Relaxed surfaces of ThRu2B2 (Fddd)

Miller indices refer to the conventional cell with roughly a = 6.5 Å, b = 9.1 Å, c = 10.1 Å. A slab's termination, or an adsorbate's site, needn't be the most stable one. Unless it was free, the lattice is the bulk crystal's, which may come from another functional.

A (111) slab (8 B, 8 Ru and 4 Th atoms), relaxed in RPBE:
20
Lattice="5.6125 0 0 -1.93 5.7317 0 0 0 23.88" pbc="T T F"
Th 4.362 1.136 8.034
B 2.908 3.536 8.282
Ru 1.514 2.045 8.432
B 2.057 0.319 9.401
Ru -1.221 4.365 9.436
Ru 1.571 4.549 9.579
B 0.128 2.869 9.853
Ru 0.557 1.068 10.826
B 3.048 5.031 11.006
Th 3.35 2.163 11.426
Th 0.51 4.34 12.454
B 0.812 1.472 12.874
Ru 3.303 5.435 13.054
B 3.732 3.635 14.027
Ru 2.289 1.955 14.301
Ru -0.531 2.138 14.444
B 3.733 0.453 14.479
Ru 2.346 4.458 15.448
B 0.952 2.968 15.598
Th -0.502 5.368 15.846

A (111) slab with H added as an adsorbate (16 B, 1 H, 16 Ru and 8 Th atoms), relaxed in RPBE with the first 20 atoms held:
41
Lattice="3.6825 5.7317 0 -7.5425 5.7317 0 0 0 23.88" pbc="T T F"
Th -1.251 1.136 6.784
Th -3.181 6.867 6.784
B -2.704 3.536 7.032
B -4.634 9.267 7.032
Ru -6.028 7.777 7.182
Ru -0.416 7.777 7.182
Ru -1.221 4.365 8.186
B -5.486 6.05 8.151
B 0.127 6.05 8.151
Ru -3.151 10.097 8.186
Ru -4.041 4.549 8.329
Ru 1.571 4.549 8.329
B 0.128 2.869 8.603
B -1.802 8.601 8.603
Ru 0.557 1.068 9.576
Ru -1.373 6.8 9.576
B -2.564 5.031 9.756
B 3.048 5.031 9.756
Th -2.263 2.163 10.176
Th -4.193 7.895 10.176
Th -5.117 4.342 11.171
Th 0.52 4.358 11.207
B 0.816 1.482 11.624
B -1.098 7.185 11.621
Ru -2.321 5.425 11.817
Ru 3.316 5.438 11.805
B -1.856 3.649 12.791
B -3.795 9.371 12.773
Ru -5.235 7.69 13.049
Ru 0.388 7.691 13.034
Ru -0.512 2.151 13.196
B 1.838 6.19 13.243
Ru -2.437 7.879 13.172
B -3.777 6.196 13.253
Ru 2.375 4.457 14.2
B 0.972 2.984 14.347
Ru -3.261 4.473 14.254
B -0.946 8.717 14.303
Th -6.07 5.404 14.591
Th -0.451 5.399 14.621
H -2.876 5.054 15.818

A (111) slab with N added as an adsorbate (16 B, 1 N, 16 Ru and 8 Th atoms), relaxed in RPBE with the first 20 atoms held:
41
Lattice="3.6825 5.7317 0 -7.5425 5.7317 0 0 0 23.88" pbc="T T F"
Th -1.251 1.136 6.784
Th -3.181 6.867 6.784
B -2.704 3.536 7.032
B -4.634 9.267 7.032
Ru -6.028 7.777 7.182
Ru -0.416 7.777 7.182
Ru -1.221 4.365 8.186
B -5.486 6.05 8.151
B 0.127 6.05 8.151
Ru -3.151 10.097 8.186
Ru -4.041 4.549 8.329
Ru 1.571 4.549 8.329
B 0.128 2.869 8.603
B -1.802 8.601 8.603
Ru 0.557 1.068 9.576
Ru -1.373 6.8 9.576
B -2.564 5.031 9.756
B 3.048 5.031 9.756
Th -2.263 2.163 10.176
Th -4.193 7.895 10.176
Th -5.109 4.324 11.222
Th 0.513 4.338 11.27
B 0.823 1.478 11.635
B -1.098 7.169 11.622
Ru -2.321 5.421 11.798
Ru 3.334 5.421 11.79
B -1.916 3.618 12.791
B -3.819 9.332 12.766
Ru 0.36 7.647 13.046
Ru -5.281 7.676 13.093
Ru -0.546 2.123 13.172
B -3.854 6.175 13.184
Ru -2.474 7.828 13.173
B 1.815 6.16 13.28
Ru -3.35 4.444 14.166
Ru 2.472 4.463 14.203
B -1.005 8.644 14.321
B 0.877 2.889 14.534
Th -6.171 5.29 14.615
Th -0.551 5.292 14.773
N 0.869 3.813 15.592
